Relaxed structures: In3AsS3

In In3AsS3, every In atom was replaced by Al, Sc or Y. Each began in the structure of In3AsS3, and the atoms and the lattice relaxed within its symmetry.

In3AsS3 (Cm), relaxed in PBEsol (VASP):
{"group": "Cm", "cell": {"a": 13.676, "b": 4.049, "c": 7.078, "beta": 100.81}, "sites": [["As", "2a", 0.4188, 0, 0.8088], ["In", "2a", 0.0044, 0, 0.0038], ["In", "2a", 0.224, 0, 0.7664], ["In", "2a", 0.4886, 0, 0.4932], ["S", "2a", 0.174, 0.5, 0.55], ["S", "2a", 0.1829, 0, 0.0816], ["S", "2a", 0.4247, 0.5, 0.2987]]}

Al3AsS3 (Cm), relaxed in PBEsol (VASP):
{"group": "Cm", "cell": {"a": 12.712, "b": 3.751, "c": 6.596, "beta": 99.52}, "sites": [["Al", "2a", 0.0021, 0, 0.0027], ["Al", "2a", 0.2218, 0, 0.7643], ["Al", "2a", 0.493, 0, 0.4945], ["As", "2a", 0.417, 0, 0.8079], ["S", "2a", 0.1744, 0.5, 0.5558], ["S", "2a", 0.1769, 0, 0.07], ["S", "2a", 0.4323, 0.5, 0.3073]]}

Al3AsS3 (Cm), relaxed in r2SCAN (VASP):
{"group": "Cm", "cell": {"a": 12.748, "b": 3.767, "c": 6.62, "beta": 99.51}, "sites": [["Al", "2a", 0.001, 0, 0.0015], ["Al", "2a", 0.223, 0, 0.7636], ["Al", "2a", 0.4928, 0, 0.4955], ["As", "2a", 0.4173, 0, 0.8079], ["S", "2a", 0.1733, 0.5, 0.5603], ["S", "2a", 0.1748, 0, 0.0643], ["S", "2a", 0.4353, 0.5, 0.3093]]}

Sc3AsS3 (Cm), relaxed in PBEsol (VASP):
{"group": "Cm", "cell": {"a": 13.435, "b": 4.117, "c": 7.155, "beta": 99.16}, "sites": [["As", "2a", 0.0778, 0.5, 0.1897], ["S", "2a", 0.0653, 0, 0.6795], ["S", "2a", 0.3253, 0.5, 0.9486], ["S", "2a", 0.3265, 0, 0.4355], ["Sc", "2a", 0.0022, 0, 0.989], ["Sc", "2a", 0.0093, 0.5, 0.5073], ["Sc", "2a", 0.2761, 0.5, 0.2479]]}

Sc3AsS3 (Cm), relaxed in r2SCAN (VASP):
{"group": "Cm", "cell": {"a": 13.658, "b": 4.17, "c": 7.21, "beta": 99.9}, "sites": [["As", "2a", 0.0781, 0.5, 0.1893], ["S", "2a", 0.0622, 0, 0.6807], ["S", "2a", 0.326, 0.5, 0.9518], ["S", "2a", 0.3292, 0, 0.4314], ["Sc", "2a", 0.0014, 0, 0.991], ["Sc", "2a", 0.0109, 0.5, 0.5059], ["Sc", "2a", 0.2748, 0.5, 0.2473]]}

Y3AsS3 (Cm), held on the lattice of In3AsS3, relaxed in HSE06 (VASP):
{"group": "Cm", "cell": {"a": 13.812, "b": 4.081, "c": 7.157, "beta": 100.16}, "sites": [["As", "2a", 0.4283, 0, 0.8339], ["S", "2a", 0.165, 0.5, 0.5195], ["S", "2a", 0.1977, 0, 0.0693], ["S", "2a", 0.4052, 0.5, 0.3044], ["Y", "2a", 0.016, 0, 0.0439], ["Y", "2a", 0.2282, 0, 0.7404], ["Y", "2a", 0.4769, 0, 0.4911]]}

Y3AsS3 (Cm), held on the lattice of In3AsS3, relaxed in PBEsol (VASP):
{"group": "Cm", "cell": {"a": 13.679, "b": 4.049, "c": 7.077, "beta": 100.85}, "sites": [["As", "2a", 0.429, 0, 0.8629], ["S", "2a", 0.1587, 0.5, 0.4781], ["S", "2a", 0.2023, 0, 0.0407], ["S", "2a", 0.3988, 0.5, 0.3224], ["Y", "2a", 0.0244, 0, 0.0768], ["Y", "2a", 0.2293, 0, 0.7098], ["Y", "2a", 0.4749, 0, 0.512]]}

Y3AsS3 (Cm), held on the lattice of In3AsS3, relaxed in r2SCAN (VASP):
{"group": "Cm", "cell": {"a": 13.762, "b": 4.08, "c": 7.13, "beta": 100.71}, "sites": [["As", "2a", 0.43, 0, 0.8455], ["S", "2a", 0.162, 0.5, 0.502], ["S", "2a", 0.2014, 0, 0.0603], ["S", "2a", 0.4009, 0.5, 0.3095], ["Y", "2a", 0.0201, 0, 0.059], ["Y", "2a", 0.2289, 0, 0.7288], ["Y", "2a", 0.4741, 0, 0.4976]]}
